Relaxed crystal structures

Mn2CuBi2 (P-6m2), relaxed in r2SCAN:
{"group": "P-6m2", "cell": {"a": 4.571, "c": 5.899}, "sites": [["Mn", "2g", 0, 0, 0.2565], ["Bi", "1c", "1/3", "2/3", 0], ["Bi", "1f", "2/3", "1/3", 0.5], ["Cu", "1e", "2/3", "1/3", 0]]}

Mn2ZnGe (I4/mmm), relaxed in r2SCAN:
{"group": "I4/mmm", "cell": {"a": 3.938, "c": 7.252}, "sites": [["Mn", "4d", 0, 0.5, 0.25], ["Zn", "2b", 0, 0, 0.5], ["Ge", "2a", 0, 0, 0]]}

Mn9Cu2Al5 (I4/mmm), relaxed in r2SCAN:
{"group": "I4/mmm", "cell": {"a": 7.707, "c": 7.439}, "sites": [["Mn", "16n", 0, 0.255, 0.2525], ["Mn", "2a", 0, 0, 0], ["Al", "2b", 0, 0, 0.5], ["Al", "8h", 0.2473, 0.2473, 0], ["Cu", "4c", 0, 0.5, 0]]}

Mn9Be4Al3 (I4/mmm), relaxed in r2SCAN:
{"group": "I4/mmm", "cell": {"a": 7.503, "c": 6.86}, "sites": [["Mn", "16n", 0, 0.2496, 0.2491], ["Mn", "2a", 0, 0, 0], ["Al", "2b", 0, 0, 0.5], ["Be", "8h", 0.2506, 0.2506, 0], ["Al", "4c", 0, 0.5, 0]]}

Mn9Be4Ga3 (P4/mmm), relaxed in r2SCAN:
{"group": "P4/mmm", "cell": {"a": 5.371, "c": 6.637}, "sites": [["Mn", "8r", 0.2506, 0.2506, 0.2761], ["Mn", "1a", 0, 0, 0], ["Ga", "1c", 0.5, 0.5, 0], ["Ga", "2f", 0, 0.5, 0], ["Be", "1b", 0, 0, 0.5], ["Be", "1d", 0.5, 0.5, 0.5], ["Be", "2e", 0, 0.5, 0.5]]}

Mn9Ga7Ge4 (P4mm), relaxed in r2SCAN:
{"group": "P4mm", "cell": {"a": 5.671, "c": 9.376}, "sites": [["Mn", "4d", 0.2537, 0.2537, 0.19], ["Mn", "4d", 0.2478, 0.2478, 0.8162], ["Mn", "1a", 0, 0, 0.0161], ["Ga", "1b", 0.5, 0.5, 0.002], ["Ga", "2c", 0.5, 0, 0.0008], ["Ga", "1a", 0, 0, 0.3711], ["Ga", "1b", 0.5, 0.5, 0.3767], ["Ge", "2c", 0.5, 0, 0.3666], ["Ge", "1a", 0, 0, 0.6376], ["Ge", "1b", 0.5, 0.5, 0.6401], ["Ga", "2c", 0.5, 0, 0.6307]]}

TiMn4ZnGa2 (I41/amd), relaxed in r2SCAN:
{"group": "I4_1/amd", "origin": 1, "cell": {"a": 6.057, "c": 12.417}, "sites": [["Ti", "4a", 0, 0, 0], ["Zn", "4b", 0, 0, 0.5], ["Ga", "8e", 0, 0, 0.2411], ["Mn", "16f", 0.2599, 0.25, 0.125]]}

TiMn4ZnGa2 (I41/amd), relaxed in PBEsol:
{"group": "I4_1/amd", "origin": 1, "cell": {"a": 5.754, "c": 12.093}, "sites": [["Ti", "4a", 0, 0, 0], ["Zn", "4b", 0, 0, 0.5], ["Ga", "8e", 0, 0, 0.2422], ["Mn", "16f", 0.2618, 0.25, 0.125]]}

ZrMn4ZnGa2 (I41/amd), relaxed in r2SCAN:
{"group": "I4_1/amd", "origin": 1, "cell": {"a": 6.129, "c": 12.835}, "sites": [["Zr", "4a", 0, 0, 0], ["Zn", "4b", 0, 0, 0.5], ["Ga", "8e", 0, 0, 0.2367], ["Mn", "16f", 0.2729, 0.25, 0.125]]}

TiMn4BeGa2 (I41/amd), relaxed in r2SCAN:
{"group": "I4_1/amd", "origin": 1, "cell": {"a": 5.914, "c": 12.236}, "sites": [["Ti", "4a", 0, 0, 0], ["Be", "4b", 0, 0, 0.5], ["Ga", "8e", 0, 0, 0.2368], ["Mn", "16f", 0.2726, 0.25, 0.125]]}

TiMn4BeGa2 (R-3m), relaxed in r2SCAN:
{"group": "R-3m", "cell": {"a": 4.253, "c": 20.619}, "sites": [["Ti", "3a", 0, 0, 0], ["Be", "3b", 0, 0, 0.5], ["Mn", "6c", 0, 0, 0.1288], ["Mn", "6c", 0, 0, 0.382], ["Ga", "6c", 0, 0, 0.2553]]}

TiMn4BeGa2 (R3m), relaxed in r2SCAN:
{"group": "R3m", "cell": {"a": 4.273, "c": 20.841}, "sites": [["Ti", "3a", 0, 0, 0], ["Mn", "3a", 0, 0, 0.1271], ["Ga", "3a", 0, 0, 0.2576], ["Be", "3a", 0, 0, 0.3761], ["Mn", "3a", 0, 0, 0.4966], ["Mn", "3a", 0, 0, 0.6214], ["Ga", "3a", 0, 0, 0.7458], ["Mn", "3a", 0, 0, 0.8765]]}
